Relaxed surfaces of Hf2GeN (P63/mmc)

Miller indices refer to the conventional cell with roughly a = 3.2 Å, c = 13.5 Å. A slab's termination, or an adsorbate's site, needn't be the most stable one. Unless it was free, the lattice is the bulk crystal's, which may come from another functional.

A (10-10) slab (8 Ge, 16 Hf and 8 N atoms), relaxed in r2SCAN:
32
Lattice="3.2399 0 0 0 13.356 0 0 0 27.1586" pbc="T T F"
Ge 1.62 3.339 7.592
Hf 0 1.3 8.588
Hf 0 5.378 8.588
N 1.62 6.705 9.305
N 1.62 13.329 9.305
Ge 0 3.339 10.323
Hf 0 7.86 10.285
Hf 0 12.174 10.285
Ge 1.62 10.017 10.942
Hf 1.62 1.247 11.277
Hf 1.62 5.431 11.277
N 0 6.723 12.177
N 0 13.311 12.177
Ge 1.62 3.339 13.108
Hf 1.62 7.968 13.123
Hf 1.62 12.066 13.123
Hf 0 1.29 14.036
Hf 0 5.388 14.036
Ge 0 10.017 14.05
N 1.62 0.045 14.982
N 1.62 6.633 14.982
Hf 0 7.925 15.882
Hf 0 12.109 15.882
Ge 0 3.339 16.217
Ge 1.62 10.017 16.835
Hf 1.62 1.182 16.874
Hf 1.62 5.496 16.874
N 0 0.027 17.854
N 0 6.651 17.854
Hf 1.62 7.978 18.57
Hf 1.62 12.056 18.57
Ge 0 10.017 19.566

A (10-11) slab (16 Ge, 32 Hf and 16 N atoms), relaxed in r2SCAN:
64
Lattice="6.4798 0 0 1.6199 13.6475 0 0 0 25.9836" pbc="T T F"
Ge 1.696 2.999 7.805
Ge 4.78 3.001 7.803
N 6.477 6.664 7.76
Hf 3.239 0.777 8.37
Hf 6.479 0.843 8.388
Hf 1.59 7.55 8.656
Hf 4.889 7.555 8.664
N 3.233 13.021 8.819
N 6.486 13.023 8.818
Hf 6.479 4.944 8.907
Hf 3.239 4.963 9.075
Hf 1.62 11.709 9.548
Hf 4.86 11.691 9.557
Ge 3.234 9.481 9.776
Ge 6.486 9.466 9.816
N 1.6 6.01 10.214
N 4.879 6.009 10.214
Ge 6.478 2.544 10.436
Ge 3.243 2.562 10.398
Hf 1.624 0.273 10.994
Hf 4.857 0.267 10.993
Hf 3.24 7.033 11.392
Hf 6.479 7.028 11.434
N 1.621 12.447 11.606
N 4.859 12.447 11.607
Hf 1.613 4.391 11.804
Hf 4.867 4.394 11.805
Hf 3.241 11.037 12.306
Hf 6.478 11.032 12.305
Ge 1.622 8.812 12.79
Ge 4.856 8.813 12.792
N 3.239 5.402 12.994
N 6.48 5.361 12.99
Ge 1.618 1.951 13.194
Ge 4.864 1.951 13.192
Hf 1.619 13.374 13.678
Hf 4.861 13.378 13.678
Hf 1.627 6.372 14.179
Hf 4.853 6.369 14.179
N 3.238 11.964 14.377
N 6.481 11.963 14.376
Hf 3.24 3.735 14.549
Hf 6.48 3.731 14.591
Hf 1.616 10.49 14.989
Hf 4.863 10.496 14.99
Ge 3.242 8.219 15.547
Ge 6.477 8.201 15.586
N 1.64 4.753 15.77
N 4.841 4.754 15.77
Ge 3.234 1.297 16.168
Ge 6.486 1.282 16.208
Hf 3.24 12.702 16.436
Hf 6.479 12.719 16.427
Hf 6.481 5.8 16.909
Hf 3.241 5.819 17.077
N 1.627 11.39 17.165
N 4.853 11.388 17.165
Hf 1.65 3.213 17.327
Hf 4.83 3.208 17.319
Hf 3.24 9.92 17.595
Hf 6.481 9.987 17.613
N 3.242 4.099 18.224
Ge 1.544 7.764 18.178
Ge 4.94 7.763 18.181

A (20-21) slab (16 Ge, 32 Hf and 16 N atoms), relaxed in r2SCAN with the first 28 atoms held:
64
Lattice="3.2399 0 0 1.6199 26.8589 0 0 0 28.0365" pbc="T T F"
Hf 1.62 18.194 11.686
Ge 1.62 2.637 11.932
N 3.24 12.697 12.049
Ge 1.62 22.757 12.165
Hf 1.62 7.2 12.412
Hf 3.24 0.461 12.644
N 3.24 19.338 12.746
Hf 1.62 11.357 12.848
Hf 3.24 4.618 13.081
Ge 1.62 15.92 13.328
N 3.24 25.98 13.444
Ge 3.24 9.181 13.56
Hf 1.62 20.483 13.807
Hf 3.24 13.743 14.04
N 1.62 5.762 14.142
Hf 1.62 24.64 14.244
Hf 3.24 17.901 14.476
Ge 3.24 2.344 14.723
N 1.62 12.404 14.839
Ge 3.24 22.463 14.955
Hf 3.24 6.907 15.202
Hf 1.62 0.167 15.435
N 1.62 19.045 15.537
Hf 3.24 11.064 15.639
Hf 1.62 4.325 15.871
Ge 3.24 15.627 16.118
N 1.62 25.686 16.234
Ge 1.62 8.887 16.351
Hf 3.24 5.179 7.674
Ge 1.62 16.534 7.842
N 1.62 6.333 8.553
Hf 3.24 14.388 8.608
Ge 3.24 2.79 8.689
Hf 3.24 18.469 9.039
N 1.62 12.994 9.19
Hf 3.24 7.406 9.641
N 1.62 19.717 9.91
Hf 1.62 0.8 10.029
Hf 3.24 11.743 10.052
Hf 1.62 4.77 10.309
Ge 1.62 9.509 10.492
Ge 3.24 16.231 10.525
N 1.62 26.244 10.581
Hf 3.24 20.745 11.034
N 3.24 6.042 11.347
Hf 1.62 14.054 11.285
Hf 3.24 24.982 11.466
Hf 3.24 20.202 16.56
Hf 1.62 13.419 16.811
N 3.24 5.435 16.942
Hf 3.24 24.329 16.989
Hf 1.62 17.642 17.246
Ge 1.62 2.07 17.681
N 3.24 12.182 17.697
Ge 1.62 22.161 17.745
Hf 1.62 6.635 17.84
Hf 1.62 26.656 18.204
Hf 1.62 10.77 18.276
N 3.24 18.682 18.355
Ge 3.24 8.602 19.013
N 3.24 25.395 19.077
Hf 1.62 19.932 19.225
Hf 1.62 24.007 19.666
Ge 3.24 21.862 20.432

A (10-12) slab (8 Ge, 16 Hf and 8 N atoms), relaxed in r2SCAN:
32
Lattice="3.2399 0 0 0 14.487 0 0 0 25.4525" pbc="T T F"
Hf 0 4.26 7.554
Ge 0 1.703 7.923
Hf 1.62 13.982 8.743
N 1.62 5.024 8.764
N 0 12.49 8.886
Ge 0 8.629 9.037
Hf 1.62 10.992 9.288
Hf 1.62 3.085 10.044
Hf 0 5.876 10.036
Ge 1.62 0.591 11.12
Hf 0 12.802 11.205
N 0 3.945 11.367
N 1.62 11.275 11.469
Ge 1.62 7.457 11.667
Hf 0 9.734 11.773
Hf 0 2.128 12.749
Hf 1.62 4.751 12.703
Hf 1.62 11.632 13.679
Ge 0 13.909 13.786
N 0 10.091 13.983
N 1.62 2.934 14.086
Hf 1.62 8.564 14.247
Ge 0 6.288 14.332
Hf 1.62 1.003 15.417
Hf 0 3.794 15.408
Hf 0 10.374 16.165
Ge 1.62 12.737 16.415
N 1.62 8.876 16.567
N 0 1.855 16.688
Hf 0 7.384 16.71
Ge 1.62 5.176 17.53
Hf 1.62 2.619 17.899
